Relaxed structures: Pa-3 PdSb2(100) on Fm-3m LiH(100)

1 cell of PdSb2(100) on 5 of LiH(100), with [001] along [01-3]; the film is strained by −2.8% and −2.8% in the plane and +2.7% along its normal. The learned potential PET-MAD placed the film on the substrate, for up to three pairs of terminations. DFT then relaxed up to 6 Å on each side of the interface, with the rest of the substrate held and the rest of the film rigid, and the same atoms of each slab alone.

The interface (45 H, 45 Li, 8 Pd and 16 Sb atoms), relaxed in r2SCAN+rVV10:
114
Lattice="2.822 5.6441 0 -5.6441 2.822 0 0 0 44.8" pbc="T T F"
H -1.411 1.412 7.158
Li -2.823 2.821 7.221
Li -0.001 2.821 7.221
H -4.233 4.234 7.158
H -1.411 4.234 7.158
H 1.411 4.234 7.158
Li -2.823 5.643 7.221
Li -0.001 5.643 7.221
Li 2.821 5.643 7.221
H -1.411 7.056 7.158
Li -1.413 1.412 9.141
H -5.643 2.823 9.145
H -2.821 2.823 9.145
H 0.001 2.823 9.145
Li -4.235 4.234 9.141
Li -1.413 4.234 9.141
Li 1.409 4.234 9.141
H -2.821 5.645 9.145
H 0.001 5.645 9.145
Li -1.413 7.056 9.141
Li 0 0 11.123
H -1.411 1.411 11.123
Li -2.822 2.822 11.123
Li 0 2.822 11.123
H -4.233 4.233 11.123
H -1.411 4.233 11.123
H 1.411 4.233 11.123
Li -2.822 5.644 11.123
Li 0 5.644 11.123
H -1.411 7.055 11.123
H 0 0 13.118
Li -1.411 1.411 13.118
H -2.822 2.822 13.118
H 0 2.822 13.118
Li -4.233 4.233 13.118
Li -1.411 4.233 13.118
Li 1.411 4.233 13.118
H -2.822 5.644 13.118
H 0 5.644 13.118
Li -1.411 7.055 13.118
Li 0 0 15.114
H -1.411 1.411 15.114
Li -2.822 2.822 15.114
Li 0 2.822 15.114
H -4.233 4.233 15.114
H -1.411 4.233 15.114
H 1.411 4.233 15.114
Li -2.822 5.644 15.114
Li 0 5.644 15.114
H -1.411 7.055 15.114
H 0 0 17.11
Li -1.411 1.411 17.11
H -2.822 2.822 17.11
H 0 2.822 17.11
Li -4.233 4.233 17.11
Li -1.411 4.233 17.11
Li 1.411 4.233 17.11
H -2.822 5.644 17.11
H 0 5.644 17.11
Li -1.411 7.055 17.11
H -1.405 1.412 19.085
Li -5.639 2.822 19.091
Li -2.82 2.823 19.09
Li 0.006 2.824 19.09
H -4.229 4.234 19.088
H -1.407 4.234 19.085
H 1.417 4.234 19.087
Li -2.818 5.645 19.091
Li 0.006 5.646 19.09
H -1.408 7.056 19.087
Li -1.397 1.414 21.067
H -5.632 2.818 21.073
H -2.819 2.826 21.059
H 0.014 2.828 21.064
Li -4.225 4.237 21.076
Li -1.403 4.24 21.064
Li 1.427 4.231 21.076
H -2.813 5.648 21.073
H 0.011 5.646 21.055
Li -1.409 7.055 21.075
H -1.39 1.427 23.004
Li -2.808 2.824 23.005
Li 0.009 2.826 23.026
H -1.383 4.236 23.015
Li 0.034 5.654 22.998
Li -5.637 2.832 23.052
H -4.233 4.235 23.053
H 1.428 4.229 23.069
Li -2.809 5.638 23.072
H -1.39 7.057 23.077
Sb -2.474 3.709 25.933
Sb 0.148 5.902 25.945
Pd -0.887 1.876 26.996
Pd -2.258 6.094 26.997
Sb -4.657 2.949 27.596
Sb 0.87 3.708 27.583
Sb -2.01 1.254 29.278
Sb -2.051 4.808 29.271
Pd -3.789 3.052 30.131
Pd 0.454 4.454 30.129
Sb 0.075 1.991 31.005
Sb -2.711 6.912 31.007
Sb -2.735 3.407 32.554
Sb 0.115 5.508 32.558
Pd -0.96 1.642 33.444
Pd -2.362 5.87 33.441
Sb -4.834 2.688 34.309
Sb 0.8 3.399 34.314
Sb -1.864 1.448 36.005
Sb -1.974 5.037 36.005
Pd -3.739 3.2 36.605
Pd 0.551 4.579 36.612
Sb 0.316 2.178 37.718
Sb -2.695 7.223 37.717

The strained slab of Pa-3 PdSb2(100) alone (8 Pd and 16 Sb atoms), relaxed in r2SCAN+rVV10:
24
Lattice="2.822 5.6441 0 -5.6441 2.822 0 0 0 25.6" pbc="T T F"
Sb -2.41 3.765 6.92
Sb 0.22 5.978 6.921
Pd -0.833 1.946 8.031
Pd -2.183 6.148 8.031
Sb -4.59 3.023 8.603
Sb 0.933 3.79 8.604
Sb -1.967 1.307 10.296
Sb -2.012 4.858 10.295
Pd -3.749 3.104 11.15
Pd 0.494 4.511 11.152
Sb 0.116 2.047 12.028
Sb -2.671 6.969 12.027
Sb -2.691 3.48 13.578
Sb 0.159 5.581 13.582
Pd -0.916 1.714 14.467
Pd -2.317 5.943 14.465
Sb -4.79 2.761 15.333
Sb 0.845 3.471 15.338
Sb -1.819 1.521 17.029
Sb -1.929 5.109 17.029
Pd -3.694 3.273 17.629
Pd 0.596 4.651 17.636
Sb 0.361 2.25 18.741
Sb -2.651 7.295 18.741
